Relaxed surfaces of YPtAsO6 (P-31c)

Miller indices refer to the conventional cell with roughly a = 5.0 Å, c = 9.8 Å. A slab's termination, or an adsorbate's site, needn't be the most stable one. Unless it was free, the lattice is the bulk crystal's, which may come from another functional.

A (10-12) slab with H2O added as an adsorbate (12 As, 2 H, 73 O, 12 Pt and 12 Y atoms), relaxed in r2SCAN with the first 36 atoms held:
111
Lattice="10.1043 0 0 0 13.0249 0 0 0 24.1527" pbc="T T F"
O 4.016 3.508 6.376
O 9.068 3.509 6.375
O 1.705 9.999 6.482
O 6.757 10 6.481
O 3.231 6 6.725
O 8.283 6.001 6.726
O 0.786 12.673 6.701
O 5.836 12.675 6.702
Pt 0.073 10.929 7.107
Pt 5.125 10.929 7.107
O 1.732 2.788 7.177
O 6.784 2.788 7.177
As 2.691 4.43 7.153
As 7.743 4.43 7.153
O 4.094 9.15 7.341
O 9.146 9.15 7.34
Y 2.422 0.593 7.617
Y 7.473 0.593 7.617
O 1.021 5.07 7.575
O 6.073 5.07 7.575
Y 4.924 7.089 7.659
Y 9.976 7.089 7.659
O 3.362 11.55 7.854
O 8.415 11.551 7.852
As 2.572 9.86 8.019
As 7.624 9.861 8.017
Pt 0.055 3.375 8.051
Pt 5.107 3.374 8.051
O 1.805 8.186 8.402
O 6.857 8.187 8.401
O 4.367 1.588 8.59
O 9.419 1.587 8.59
O 3.403 4.233 8.766
O 8.455 4.232 8.766
O 1.015 10.688 8.766
O 6.067 10.689 8.765
O 1.55 0.619 9.657
O 6.6 0.599 9.662
O 4.203 7.036 9.723
O 9.244 7.022 9.714
O 3.225 9.742 9.774
O 8.268 9.744 9.774
O 0.768 3.101 9.936
O 5.834 3.096 9.931
As 0.019 1.452 10.263
As 5.081 1.455 10.26
Pt 2.495 7.94 10.252
Pt 7.544 7.937 10.253
O 1.478 6.231 10.584
O 6.531 6.232 10.596
O 4.266 12.849 10.568
O 9.324 12.835 10.58
Y 2.526 4.204 10.826
Y 7.581 4.2 10.83
Y 5.056 10.722 10.824
Y 10.065 10.698 10.878
O 3.59 2.186 11.068
O 8.626 2.162 11.074
O 0.788 8.583 11.069
O 5.849 8.596 11.083
Pt 2.568 0.484 11.384
Pt 7.613 0.452 11.403
As 10.083 6.949 11.379
As 5.039 6.961 11.396
O 4.272 5.324 11.728
O 9.333 5.307 11.719
O 1.842 11.701 11.837
O 0.864 1.385 11.928
O 5.916 1.373 11.933
O 6.863 11.678 11.897
O 3.514 7.822 11.986
O 8.566 7.798 11.981
O 1.643 4.181 12.887
O 6.695 4.189 12.892
O 9.042 10.658 12.931
O 4.039 10.758 12.908
O 0.678 6.825 13.06
O 5.727 6.841 13.077
O 3.259 0.218 13.242
O 8.299 0.201 13.253
Pt 4.991 5.047 13.608
Pt 10.044 5.039 13.604
As 2.468 11.586 13.581
O 1.674 9.914 13.725
As 7.544 11.545 13.655
O 6.694 9.88 13.874
Y 0.104 1.341 13.98
Y 5.197 1.318 13.991
Y 2.611 7.825 13.99
Y 7.741 7.85 14.041
O 4.029 3.345 14.084
O 9.074 3.35 14.078
O 0.961 12.323 14.265
O 6.002 12.27 14.336
As 2.357 3.981 14.5
As 7.406 3.994 14.505
O 3.309 5.633 14.472
O 8.37 5.629 14.484
Pt 4.941 10.51 14.59
Pt 10.061 10.558 14.603
O 1.811 2.411 14.923
O 6.876 2.416 14.93
O 4.168 8.796 15.033
O 9.333 8.776 14.976
O 3.263 11.419 15.188
O 8.406 11.471 15.208
O 1.032 4.903 15.281
O 6.081 4.904 15.286
H 1.984 10.728 16.111
O 1.033 10.532 16.386
H 0.973 9.638 16.752

A (10-12) slab with H2O added as an adsorbate (12 As, 2 H, 73 O, 12 Pt and 12 Y atoms), relaxed in r2SCAN with the first 36 atoms held:
111
Lattice="10.1043 0 0 0 13.0249 0 0 0 24.1527" pbc="T T F"
O 4.016 3.508 6.376
O 9.068 3.509 6.375
O 1.705 9.999 6.482
O 6.757 10 6.481
O 3.231 6 6.725
O 8.283 6.001 6.726
O 0.786 12.673 6.701
O 5.836 12.675 6.702
Pt 0.073 10.929 7.107
Pt 5.125 10.929 7.107
O 1.732 2.788 7.177
O 6.784 2.788 7.177
As 2.691 4.43 7.153
As 7.743 4.43 7.153
O 4.094 9.15 7.341
O 9.146 9.15 7.34
Y 2.422 0.593 7.617
Y 7.473 0.593 7.617
O 1.021 5.07 7.575
O 6.073 5.07 7.575
Y 4.924 7.089 7.659
Y 9.976 7.089 7.659
O 3.362 11.55 7.854
O 8.415 11.551 7.852
As 2.572 9.86 8.019
As 7.624 9.861 8.017
Pt 0.055 3.375 8.051
Pt 5.107 3.374 8.051
O 1.805 8.186 8.402
O 6.857 8.187 8.401
O 4.367 1.588 8.59
O 9.419 1.587 8.59
O 3.403 4.233 8.766
O 8.455 4.232 8.766
O 1.015 10.688 8.766
O 6.067 10.689 8.765
O 1.546 0.604 9.662
O 6.594 0.605 9.657
O 4.187 7.033 9.717
O 9.243 7.033 9.726
O 3.218 9.749 9.777
O 8.271 9.744 9.776
O 0.775 3.097 9.933
O 5.826 3.098 9.934
As 0.021 1.455 10.262
As 5.071 1.455 10.264
Pt 2.488 7.943 10.259
Pt 7.538 7.939 10.259
O 1.472 6.237 10.584
O 6.517 6.236 10.597
O 4.262 12.844 10.578
O 9.318 12.844 10.569
Y 2.518 4.21 10.826
Y 7.574 4.21 10.824
Y 0 10.715 10.826
Y 5.051 10.716 10.828
O 3.574 2.176 11.066
O 8.629 2.18 11.062
O 0.785 8.597 11.082
O 5.836 8.591 11.086
Pt 2.558 0.471 11.4
Pt 7.616 0.471 11.387
As 5.01 6.959 11.391
As 10.086 6.962 11.4
O 4.266 5.308 11.72
O 9.329 5.312 11.725
O 0.854 1.377 11.935
O 5.913 1.378 11.93
O 1.827 11.691 11.893
O 6.903 11.684 11.866
O 3.502 7.805 11.992
O 8.547 7.803 11.999
O 1.637 4.168 12.895
O 6.686 4.188 12.885
O 9.09 10.712 12.906
O 4.052 10.775 12.893
O 0.682 6.824 13.064
O 5.706 6.821 13.072
O 8.318 0.218 13.233
O 3.232 0.235 13.26
Pt 4.977 5.029 13.605
Pt 10.038 5.038 13.599
As 2.491 11.581 13.645
As 7.537 11.584 13.626
O 1.702 9.897 13.836
O 6.749 9.905 13.789
Y 0.12 1.325 13.994
Y 5.173 1.323 13.991
Y 7.616 7.83 14.016
O 4.023 3.328 14.067
O 9.067 3.342 14.066
Y 2.697 7.851 14.139
O 0.956 12.281 14.334
O 6.02 12.307 14.291
As 2.354 3.962 14.503
As 7.401 3.984 14.497
O 3.298 5.591 14.502
O 8.363 5.634 14.471
Pt 4.997 10.52 14.555
Pt 10.036 10.525 14.564
O 1.827 2.391 14.935
O 6.866 2.413 14.923
O 4.401 8.765 15.031
O 9.25 8.778 14.978
O 3.36 11.449 15.182
O 8.406 11.468 15.167
O 0.993 4.834 15.297
O 6.076 4.901 15.278
H 0.337 7.935 15.596
H 1.062 6.527 15.9
O 1.216 7.495 15.851

A (10-12) slab with H2O added as an adsorbate (12 As, 2 H, 73 O, 12 Pt and 12 Y atoms), relaxed in r2SCAN with the first 36 atoms held:
111
Lattice="10.1043 0 0 0 13.0249 0 0 0 24.1527" pbc="T T F"
O 4.016 3.508 6.376
O 9.068 3.509 6.375
O 1.705 9.999 6.482
O 6.757 10 6.481
O 3.231 6 6.725
O 8.283 6.001 6.726
O 0.786 12.673 6.701
O 5.836 12.675 6.702
Pt 0.073 10.929 7.107
Pt 5.125 10.929 7.107
O 1.732 2.788 7.177
O 6.784 2.788 7.177
As 2.691 4.43 7.153
As 7.743 4.43 7.153
O 4.094 9.15 7.341
O 9.146 9.15 7.34
Y 2.422 0.593 7.617
Y 7.473 0.593 7.617
O 1.021 5.07 7.575
O 6.073 5.07 7.575
Y 4.924 7.089 7.659
Y 9.976 7.089 7.659
O 3.362 11.55 7.854
O 8.415 11.551 7.852
As 2.572 9.86 8.019
As 7.624 9.861 8.017
Pt 0.055 3.375 8.051
Pt 5.107 3.374 8.051
O 1.805 8.186 8.402
O 6.857 8.187 8.401
O 4.367 1.588 8.59
O 9.419 1.587 8.59
O 3.403 4.233 8.766
O 8.455 4.232 8.766
O 1.015 10.688 8.766
O 6.067 10.689 8.765
O 1.549 0.615 9.663
O 6.591 0.603 9.658
O 4.188 7.031 9.717
O 9.243 7.031 9.723
O 3.224 9.74 9.774
O 8.263 9.743 9.774
O 0.769 3.1 9.936
O 5.828 3.099 9.933
As 0.02 1.452 10.265
As 5.072 1.456 10.264
Pt 2.486 7.941 10.257
Pt 7.537 7.939 10.253
O 1.473 6.232 10.597
O 6.521 6.23 10.589
O 4.26 12.847 10.571
O 9.316 12.845 10.567
Y 2.519 4.195 10.828
Y 7.582 4.196 10.824
Y 5.066 10.733 10.819
Y 10.071 10.716 10.883
O 3.577 2.18 11.067
O 8.63 2.176 11.065
O 0.783 8.588 11.078
O 5.837 8.584 11.092
Pt 2.562 0.472 11.398
Pt 7.612 0.467 11.39
As 5.017 6.946 11.375
As 10.087 6.957 11.391
O 4.274 5.304 11.717
O 9.325 5.322 11.729
O 0.856 1.375 11.942
O 5.91 1.376 11.934
O 1.85 11.686 11.868
O 6.87 11.694 11.875
O 3.506 7.795 11.994
O 8.549 7.805 11.993
O 1.64 4.192 12.893
O 6.699 4.173 12.885
O 4.066 10.732 12.887
O 9.08 10.704 12.883
O 0.668 6.849 13.081
O 5.727 6.806 13.061
O 8.329 0.222 13.228
O 3.25 0.211 13.25
Pt 4.989 5.017 13.602
Pt 10.045 5.052 13.61
As 2.507 11.55 13.613
As 7.619 11.552 13.615
O 1.72 9.886 13.776
O 6.777 9.875 13.83
Y 7.57 7.787 13.936
Y 0.119 1.304 14.008
Y 5.196 1.284 14
O 4.025 3.329 14.077
O 9.086 3.351 14.086
Y 2.664 7.843 14.052
O 0.976 12.251 14.317
O 6.064 12.274 14.307
As 2.354 3.98 14.503
As 7.412 3.973 14.497
O 3.321 5.615 14.479
O 8.358 5.644 14.467
Pt 5.025 10.517 14.541
Pt 10.098 10.536 14.647
O 1.807 2.412 14.926
O 6.879 2.401 14.921
O 4.324 8.754 14.936
O 9.241 8.745 15.095
O 3.378 11.438 15.161
O 8.442 11.489 15.191
O 1.034 4.91 15.285
O 6.083 4.889 15.276
H 9.57 8.637 15.999
H 1.732 10.609 16.336
O 0.831 10.259 16.406

A (10-12) slab with NH3 added as an adsorbate (12 As, 3 H, 1 N, 72 O, 12 Pt and 12 Y atoms), relaxed in r2SCAN with the first 36 atoms held:
112
Lattice="10.1043 0 0 0 13.0249 0 0 0 24.1527" pbc="T T F"
O 4.016 3.508 6.376
O 9.068 3.509 6.375
O 1.705 9.999 6.482
O 6.757 10 6.481
O 3.231 6 6.725
O 8.283 6.001 6.726
O 0.786 12.673 6.701
O 5.836 12.675 6.702
Pt 0.073 10.929 7.107
Pt 5.125 10.929 7.107
O 1.732 2.788 7.177
O 6.784 2.788 7.177
As 2.691 4.43 7.153
As 7.743 4.43 7.153
O 4.094 9.15 7.341
O 9.146 9.15 7.34
Y 2.422 0.593 7.617
Y 7.473 0.593 7.617
O 1.021 5.07 7.575
O 6.073 5.07 7.575
Y 4.924 7.089 7.659
Y 9.976 7.089 7.659
O 3.362 11.55 7.854
O 8.415 11.551 7.852
As 2.572 9.86 8.019
As 7.624 9.861 8.017
Pt 0.055 3.375 8.051
Pt 5.107 3.374 8.051
O 1.805 8.186 8.402
O 6.857 8.187 8.401
O 4.367 1.588 8.59
O 9.419 1.587 8.59
O 3.403 4.233 8.766
O 8.455 4.232 8.766
O 1.015 10.688 8.766
O 6.067 10.689 8.765
O 1.546 0.603 9.659
O 6.595 0.606 9.654
O 4.187 7.034 9.716
O 9.249 7.033 9.729
O 3.217 9.747 9.776
O 8.272 9.744 9.775
O 0.775 3.097 9.932
O 5.827 3.098 9.933
As 0.021 1.455 10.261
As 5.071 1.454 10.262
Pt 2.488 7.942 10.261
Pt 7.541 7.939 10.259
O 1.475 6.236 10.599
O 6.518 6.238 10.598
O 4.263 12.843 10.575
O 9.316 12.845 10.572
Y 2.522 4.208 10.827
Y 7.576 4.212 10.826
Y 5.048 10.714 10.83
Y 10.103 10.716 10.825
O 3.574 2.174 11.066
O 8.63 2.182 11.063
O 0.787 8.596 11.091
O 5.837 8.592 11.083
Pt 2.559 0.468 11.397
Pt 7.613 0.476 11.388
As 5.011 6.961 11.394
As 10.087 6.963 11.409
O 4.27 5.306 11.717
O 9.327 5.318 11.736
O 0.855 1.375 11.931
O 5.911 1.381 11.927
O 1.826 11.69 11.889
O 6.891 11.693 11.865
O 3.501 7.803 11.993
O 8.551 7.81 11.999
O 1.633 4.155 12.891
O 6.693 4.188 12.887
O 9.087 10.744 12.895
O 4.042 10.763 12.892
O 0.682 6.823 13.087
O 5.708 6.821 13.073
O 8.301 0.229 13.239
O 3.239 0.225 13.254
Pt 4.98 5.027 13.602
Pt 10.041 5.029 13.61
As 2.484 11.576 13.644
As 7.529 11.588 13.623
O 1.685 9.894 13.828
O 6.742 9.907 13.779
Y 0.12 1.322 13.988
Y 5.173 1.322 13.985
Y 7.631 7.826 14.02
O 4.029 3.324 14.061
O 9.067 3.334 14.067
Y 2.664 7.84 14.133
O 0.959 12.288 14.33
O 6.01 12.302 14.295
As 2.356 3.944 14.496
As 7.402 3.981 14.5
O 3.295 5.58 14.493
O 8.367 5.626 14.488
Pt 4.99 10.516 14.551
Pt 10.023 10.531 14.556
O 1.845 2.365 14.924
O 6.865 2.411 14.93
O 4.366 8.761 15.005
O 9.227 8.807 14.969
O 3.352 11.439 15.182
O 8.394 11.47 15.166
O 1.001 4.803 15.296
O 6.074 4.898 15.279
H 0.461 7.945 15.99
N 1.378 7.524 16.185
H 1.229 6.515 16.257
H 1.697 7.87 17.082

A (10-12) slab with NH3 added as an adsorbate (12 As, 3 H, 1 N, 72 O, 12 Pt and 12 Y atoms), relaxed in r2SCAN with the first 36 atoms held:
112
Lattice="10.1043 0 0 0 13.0249 0 0 0 24.1527" pbc="T T F"
O 4.016 3.508 6.376
O 9.068 3.509 6.375
O 1.705 9.999 6.482
O 6.757 10 6.481
O 3.231 6 6.725
O 8.283 6.001 6.726
O 0.786 12.673 6.701
O 5.836 12.675 6.702
Pt 0.073 10.929 7.107
Pt 5.125 10.929 7.107
O 1.732 2.788 7.177
O 6.784 2.788 7.177
As 2.691 4.43 7.153
As 7.743 4.43 7.153
O 4.094 9.15 7.341
O 9.146 9.15 7.34
Y 2.422 0.593 7.617
Y 7.473 0.593 7.617
O 1.021 5.07 7.575
O 6.073 5.07 7.575
Y 4.924 7.089 7.659
Y 9.976 7.089 7.659
O 3.362 11.55 7.854
O 8.415 11.551 7.852
As 2.572 9.86 8.019
As 7.624 9.861 8.017
Pt 0.055 3.375 8.051
Pt 5.107 3.374 8.051
O 1.805 8.186 8.402
O 6.857 8.187 8.401
O 4.367 1.588 8.59
O 9.419 1.587 8.59
O 3.403 4.233 8.766
O 8.455 4.232 8.766
O 1.015 10.688 8.766
O 6.067 10.689 8.765
O 1.544 0.6 9.656
O 6.599 0.61 9.664
O 4.189 7.036 9.718
O 9.242 7.032 9.719
O 3.216 9.747 9.775
O 8.269 9.746 9.774
O 0.773 3.099 9.931
O 5.822 3.099 9.936
As 0.02 1.453 10.272
As 5.071 1.453 10.263
Pt 2.486 7.942 10.256
Pt 7.54 7.941 10.255
O 1.472 6.234 10.586
O 6.522 6.235 10.586
O 4.266 12.846 10.579
O 9.306 12.84 10.57
Y 2.518 4.199 10.83
Y 7.578 4.2 10.824
Y 5.045 10.722 10.824
Y 10.099 10.724 10.823
O 3.573 2.175 11.07
O 8.622 2.176 11.066
O 0.782 8.593 11.077
O 5.836 8.596 11.072
Pt 2.55 0.471 11.395
Pt 7.612 0.47 11.404
As 5.026 6.962 11.383
As 10.08 6.956 11.387
O 4.269 5.321 11.72
O 9.325 5.314 11.72
O 0.848 1.373 11.926
O 5.908 1.383 11.937
O 1.825 11.686 11.875
O 6.873 11.693 11.878
O 3.504 7.813 11.991
O 8.556 7.807 11.992
O 1.641 4.173 12.903
O 6.688 4.183 12.887
O 9.074 10.746 12.889
O 4.024 10.758 12.889
O 0.684 6.823 13.059
O 5.731 6.838 13.058
O 3.216 0.231 13.262
O 8.287 0.215 13.267
Pt 10.039 5.042 13.604
Pt 4.99 5.053 13.599
As 2.461 11.573 13.635
As 7.518 11.575 13.63
O 1.675 9.875 13.794
O 6.72 9.887 13.782
Y 5.143 1.331 13.973
Y 2.623 7.821 14.027
Y 7.666 7.826 14.023
Y 0.157 1.338 14.094
O 4.032 3.361 14.066
O 9.061 3.355 14.086
O 0.943 12.259 14.315
O 5.998 12.291 14.32
As 2.364 4.003 14.515
As 7.4 4.003 14.499
O 3.317 5.636 14.487
O 8.363 5.64 14.47
Pt 4.963 10.508 14.547
Pt 10.018 10.478 14.544
O 1.873 2.438 14.993
O 6.831 2.44 14.955
O 9.318 8.735 14.965
O 4.256 8.763 14.96
O 3.328 11.43 15.173
O 8.363 11.371 15.183
O 1.026 4.917 15.281
O 6.084 4.934 15.276
H 8.201 1.496 16.06
N 9.068 0.971 16.191
H 8.811 13.006 16.194
H 9.467 1.22 17.087

A (10-12) slab with NH3 added as an adsorbate (12 As, 3 H, 1 N, 72 O, 12 Pt and 12 Y atoms), relaxed in r2SCAN with the first 36 atoms held:
112
Lattice="10.1043 0 0 0 13.0249 0 0 0 24.1527" pbc="T T F"
O 4.016 3.508 6.376
O 9.068 3.509 6.375
O 1.705 9.999 6.482
O 6.757 10 6.481
O 3.231 6 6.725
O 8.283 6.001 6.726
O 0.786 12.673 6.701
O 5.836 12.675 6.702
Pt 0.073 10.929 7.107
Pt 5.125 10.929 7.107
O 1.732 2.788 7.177
O 6.784 2.788 7.177
As 2.691 4.43 7.153
As 7.743 4.43 7.153
O 4.094 9.15 7.341
O 9.146 9.15 7.34
Y 2.422 0.593 7.617
Y 7.473 0.593 7.617
O 1.021 5.07 7.575
O 6.073 5.07 7.575
Y 4.924 7.089 7.659
Y 9.976 7.089 7.659
O 3.362 11.55 7.854
O 8.415 11.551 7.852
As 2.572 9.86 8.019
As 7.624 9.861 8.017
Pt 0.055 3.375 8.051
Pt 5.107 3.374 8.051
O 1.805 8.186 8.402
O 6.857 8.187 8.401
O 4.367 1.588 8.59
O 9.419 1.587 8.59
O 3.403 4.233 8.766
O 8.455 4.232 8.766
O 1.015 10.688 8.766
O 6.067 10.689 8.765
O 1.552 0.612 9.659
O 6.6 0.602 9.66
O 4.202 7.032 9.721
O 9.25 7.024 9.717
O 3.225 9.743 9.775
O 8.269 9.743 9.774
O 0.773 3.099 9.933
O 5.832 3.097 9.932
As 0.023 1.451 10.259
As 5.079 1.454 10.259
Pt 2.495 7.94 10.252
Pt 7.547 7.936 10.252
O 1.481 6.231 10.59
O 6.533 6.23 10.596
O 4.267 12.845 10.573
O 9.323 12.839 10.576
Y 2.526 4.202 10.827
Y 7.583 4.199 10.83
Y 5.057 10.72 10.829
Y 10.062 10.702 10.886
O 3.586 2.179 11.067
O 8.634 2.168 11.073
O 0.794 8.586 11.077
O 5.849 8.592 11.08
Pt 2.567 0.477 11.392
Pt 7.615 0.46 11.397
As 5.04 6.958 11.391
As 10.087 6.952 11.385
O 4.272 5.321 11.726
O 9.333 5.309 11.724
O 0.866 1.386 11.926
O 5.917 1.379 11.93
O 1.827 11.703 11.876
O 6.865 11.688 11.882
O 3.518 7.822 11.982
O 8.568 7.8 11.982
O 1.642 4.178 12.893
O 6.694 4.185 12.893
O 9.058 10.684 12.919
O 4.026 10.752 12.909
O 0.679 6.827 13.068
O 5.723 6.836 13.074
O 3.253 0.227 13.249
O 8.309 0.208 13.246
Pt 4.989 5.044 13.608
Pt 10.044 5.041 13.609
As 7.565 11.544 13.632
As 2.469 11.59 13.621
O 1.679 9.915 13.791
O 6.712 9.886 13.843
Y 0.111 1.344 13.966
Y 5.197 1.314 13.985
Y 2.635 7.836 13.991
Y 7.721 7.844 14.031
O 4.027 3.344 14.088
O 9.075 3.349 14.081
O 0.964 12.326 14.324
O 6.02 12.279 14.315
As 2.356 3.982 14.505
As 7.405 3.992 14.506
O 3.31 5.633 14.476
O 8.367 5.626 14.488
Pt 4.967 10.526 14.572
Pt 10.049 10.554 14.646
O 1.811 2.413 14.938
O 6.874 2.417 14.938
O 4.197 8.805 15.021
O 9.286 8.78 14.993
O 3.317 11.456 15.191
O 8.388 11.477 15.214
O 1.031 4.904 15.287
O 6.078 4.905 15.287
H 1.874 10.623 16.318
N 0.869 10.444 16.463
H 0.696 9.513 16.833
H 0.49 11.129 17.107

A (10-12) slab (12 As, 72 O, 12 Pt and 12 Y atoms), relaxed in r2SCAN with the first 36 atoms held:
108
Lattice="10.1043 0 0 0 13.0249 0 0 0 24.1527" pbc="T T F"
O 4.016 3.508 6.376
O 9.068 3.509 6.375
O 1.705 9.999 6.482
O 6.757 10 6.481
O 3.231 6 6.725
O 8.283 6.001 6.726
O 0.786 12.673 6.701
O 5.836 12.675 6.702
Pt 0.073 10.929 7.107
Pt 5.125 10.929 7.107
O 1.732 2.788 7.177
O 6.784 2.788 7.177
As 2.691 4.43 7.153
As 7.743 4.43 7.153
O 4.094 9.15 7.341
O 9.146 9.15 7.34
Y 2.422 0.593 7.617
Y 7.473 0.593 7.617
O 1.021 5.07 7.575
O 6.073 5.07 7.575
Y 4.924 7.089 7.659
Y 9.976 7.089 7.659
O 3.362 11.55 7.854
O 8.415 11.551 7.852
As 2.572 9.86 8.019
As 7.624 9.861 8.017
Pt 0.055 3.375 8.051
Pt 5.107 3.374 8.051
O 1.805 8.186 8.402
O 6.857 8.187 8.401
O 4.367 1.588 8.59
O 9.419 1.587 8.59
O 3.403 4.233 8.766
O 8.455 4.232 8.766
O 1.015 10.688 8.766
O 6.067 10.689 8.765
O 1.545 0.605 9.66
O 6.597 0.604 9.661
O 4.19 7.035 9.72
O 9.242 7.034 9.72
O 3.217 9.747 9.777
O 8.27 9.747 9.775
O 0.773 3.098 9.933
O 5.826 3.098 9.934
As 0.02 1.454 10.263
As 5.073 1.454 10.264
Pt 2.487 7.941 10.258
Pt 7.539 7.941 10.256
O 1.47 6.235 10.588
O 6.522 6.236 10.587
O 4.262 12.845 10.575
O 9.315 12.842 10.573
Y 2.523 4.206 10.827
Y 7.575 4.205 10.827
Y 5.049 10.719 10.827
Y 10.099 10.717 10.829
O 3.577 2.177 11.067
O 8.627 2.175 11.067
O 0.783 8.593 11.079
O 5.836 8.593 11.079
Pt 2.559 0.472 11.397
Pt 7.612 0.468 11.398
As 5.026 6.958 11.391
As 10.077 6.957 11.39
O 4.272 5.315 11.721
O 9.325 5.313 11.719
O 0.855 1.377 11.934
O 5.91 1.378 11.935
O 1.826 11.694 11.882
O 6.883 11.687 11.881
O 3.502 7.809 11.995
O 8.553 7.806 11.993
O 1.642 4.182 12.888
O 6.694 4.178 12.889
O 9.083 10.738 12.894
O 4.031 10.753 12.89
O 0.678 6.825 13.064
O 5.73 6.825 13.064
O 3.241 0.229 13.253
O 8.296 0.222 13.252
Pt 4.99 5.038 13.604
Pt 10.041 5.038 13.603
As 2.475 11.581 13.638
As 7.526 11.575 13.639
O 1.686 9.891 13.803
O 6.735 9.887 13.807
Y 0.121 1.325 13.995
Y 5.173 1.325 13.996
Y 2.623 7.821 14.036
Y 7.678 7.819 14.037
O 4.024 3.343 14.079
O 9.075 3.343 14.08
O 0.955 12.29 14.322
O 6.007 12.288 14.317
As 2.354 3.985 14.502
As 7.405 3.981 14.502
O 3.313 5.624 14.479
O 8.364 5.622 14.48
Pt 4.972 10.511 14.549
Pt 10.029 10.514 14.551
O 1.816 2.413 14.928
O 6.868 2.41 14.93
O 9.309 8.768 14.946
O 4.255 8.768 14.953
O 3.341 11.444 15.174
O 8.396 11.443 15.175
O 1.027 4.903 15.279
O 6.08 4.9 15.28
